Relaxed structures: Zn0.4375Mg0.5625S0.6875Te0.3125/Zn0.875Cd0.125S0.25Se0.75 on GaAs(001)

Each layer is strained to the substrate's lattice, and an alloy is one quasirandom cell.

Bulk Zn0.4375Mg0.5625S0.6875Te0.3125, strained in its (001) plane (9 Mg, 11 S, 5 Te and 7 Zn atoms), relaxed in r2SCAN+rVV10:
32
Lattice="7.9917 0 0 0 7.9917 0 0 0 11.7646" pbc="T T T"
Mg 0.002 3.998 0.426
Mg 4.055 3.824 0.592
Zn 0.066 7.943 0.618
Mg 3.772 0.17 0.754
S 1.85 7.89 2.202
Te 6.038 0.021 2.255
Te 1.982 4.046 2.289
Te 6.078 4.04 2.378
Mg 1.77 1.77 3.727
Zn 1.977 6.14 3.834
Zn 6.179 1.981 3.908
Zn 5.986 6.079 3.985
S 0.026 6.079 5.223
S 3.96 6.097 5.226
S 7.976 1.908 5.34
Te 4.01 1.98 5.294
Mg 0.001 4.001 6.587
Zn 7.976 7.958 6.625
Mg 4.011 4.231 6.824
Zn 4.029 7.866 6.767
S 1.957 7.989 7.937
S 6.063 7.915 8.009
S 1.929 3.982 8.072
S 6.09 4.047 8.142
Mg 1.799 6.035 9.336
Mg 1.997 1.943 9.437
Zn 6.188 6.038 9.399
Mg 6.049 1.933 9.484
Te 4.045 6.047 10.842
S 3.997 1.943 10.852
S 7.968 6.087 10.915
S 0.049 1.871 10.953

Bulk Zn0.875Cd0.125S0.25Se0.75, strained in its (001) plane (2 Cd, 4 S, 12 Se and 14 Zn atoms), relaxed in r2SCAN+rVV10:
32
Lattice="7.9917 0 0 0 7.9917 0 0 0 11.2334" pbc="T T T"
Zn 0.027 3.949 0.673
Zn 3.972 4.017 0.724
Zn 0.024 0.031 0.781
Zn 3.98 7.969 0.831
S 1.989 0.001 2.105
S 6.01 0 2.072
Se 1.976 4.007 2.106
Se 6.018 3.982 2.072
Zn 1.978 1.946 3.427
Zn 6.021 1.922 3.43
Zn 1.975 6.061 3.418
Zn 6.027 6.055 3.417
Se 3.994 2.067 4.791
Se 3.989 5.938 4.77
Se 0.013 1.961 4.89
Se 0.022 6.031 4.864
Zn 0.028 4.013 6.244
Zn 3.967 4.011 6.264
Zn 0.085 7.975 6.346
Cd 3.9 0.003 6.371
Se 5.999 4.087 7.627
Se 1.987 3.981 7.736
Se 6.102 7.906 7.74
S 1.867 0.012 7.856
Zn 1.972 6.031 9.125
Zn 1.913 1.955 9.18
Cd 6.06 2.032 9.235
Zn 6.014 5.972 9.175
Se 3.984 6.02 10.55
Se 3.876 1.968 10.645
Se 0.01 6.002 10.586
S 0.122 1.97 10.685

A superlattice of the two layers (2 Cd, 13 Mg, 21 S, 18 Se, 9 Te and 33 Zn atoms), relaxed in r2SCAN:
96
Lattice="7.9917 0 0 0 7.9917 0 0 0 34.4918" pbc="T T T"
Mg 0.03 4.005 0.562
Mg 4.066 3.997 0.572
Zn 0.093 7.911 0.779
Mg 3.791 7.967 0.763
S 1.905 7.862 2.288
Te 6.019 7.976 2.326
Te 2.04 4.047 2.352
Te 6.054 4.046 2.422
Mg 1.8 1.764 3.774
Zn 6.137 1.975 3.938
Zn 1.982 6.12 3.917
Zn 5.987 6.059 4.063
S 7.968 1.915 5.347
S 0.029 6.069 5.285
S 3.965 6.074 5.302
Te 4.004 1.979 5.361
Mg 0.004 3.998 6.626
Zn 7.978 7.971 6.654
Zn 4.023 7.858 6.813
Mg 4.02 4.219 6.895
S 6.064 7.909 8.034
S 1.95 7.985 7.978
S 1.927 3.969 8.105
S 6.099 4.026 8.176
Mg 1.801 6.018 9.358
Zn 6.186 6.028 9.411
Mg 1.981 1.942 9.467
Mg 6.04 1.912 9.501
S 3.991 1.931 10.862
Te 4.046 6.028 10.857
S 7.967 6.081 10.918
S 0.035 1.875 10.969
Mg 0.001 4.007 12.195
Mg 4.065 3.804 12.37
Zn 0.071 7.934 12.384
Mg 3.789 0.158 12.522
Te 6.049 0.014 14.023
Te 1.98 4.051 14.04
S 1.856 7.891 13.955
Te 6.084 4.038 14.144
Mg 1.708 1.778 15.46
Zn 1.97 6.136 15.594
Zn 6.187 1.98 15.67
Zn 5.977 6.073 15.757
Te 3.972 1.96 16.976
S 0.018 6.084 16.98
S 3.947 6.089 16.974
S 7.967 1.957 17.129
Zn 0.002 4.059 18.214
Zn 3.97 4.17 18.313
Zn 7.969 7.966 18.418
Zn 3.988 7.88 18.5
Se 1.95 4.047 19.669
Se 6.02 4.062 19.664
S 1.961 7.982 19.723
S 6.006 7.97 19.742
Zn 1.971 1.971 20.995
Zn 6.019 1.972 21.002
Zn 1.956 6.063 21.042
Zn 6.035 6.063 21.085
Se 3.987 2.093 22.362
Se 3.972 5.946 22.391
Se 0.011 1.99 22.472
Se 0.029 6.041 22.512
Zn 0.084 0.024 23.945
Zn 0.03 4.013 23.865
Zn 3.961 4.013 23.863
Cd 3.9 0.036 23.959
Se 5.993 4.088 25.224
Se 1.99 3.977 25.339
Se 6.1 7.92 25.34
S 1.87 0.026 25.456
Zn 1.973 6.032 26.709
Zn 1.915 1.962 26.782
Cd 6.063 2.043 26.836
Zn 6.016 5.974 26.762
Se 3.986 6.006 28.136
Se 3.876 1.984 28.239
Se 0.012 5.99 28.175
S 0.126 1.988 28.285
Zn 0.03 3.956 29.528
Zn 0.031 0.03 29.573
Zn 3.977 4.018 29.569
Zn 3.981 7.969 29.615
S 6.014 7.991 30.838
Se 6.017 3.968 30.936
S 1.998 7.98 30.886
Se 1.988 3.999 30.966
Zn 1.99 1.903 32.237
Zn 2.013 6.081 32.239
Zn 6.026 6.092 32.207
Zn 6.023 1.864 32.25
Se 3.996 1.918 33.632
Se 0.02 6.089 33.641
Se 4.023 6.053 33.609
Se 0.027 1.853 33.707
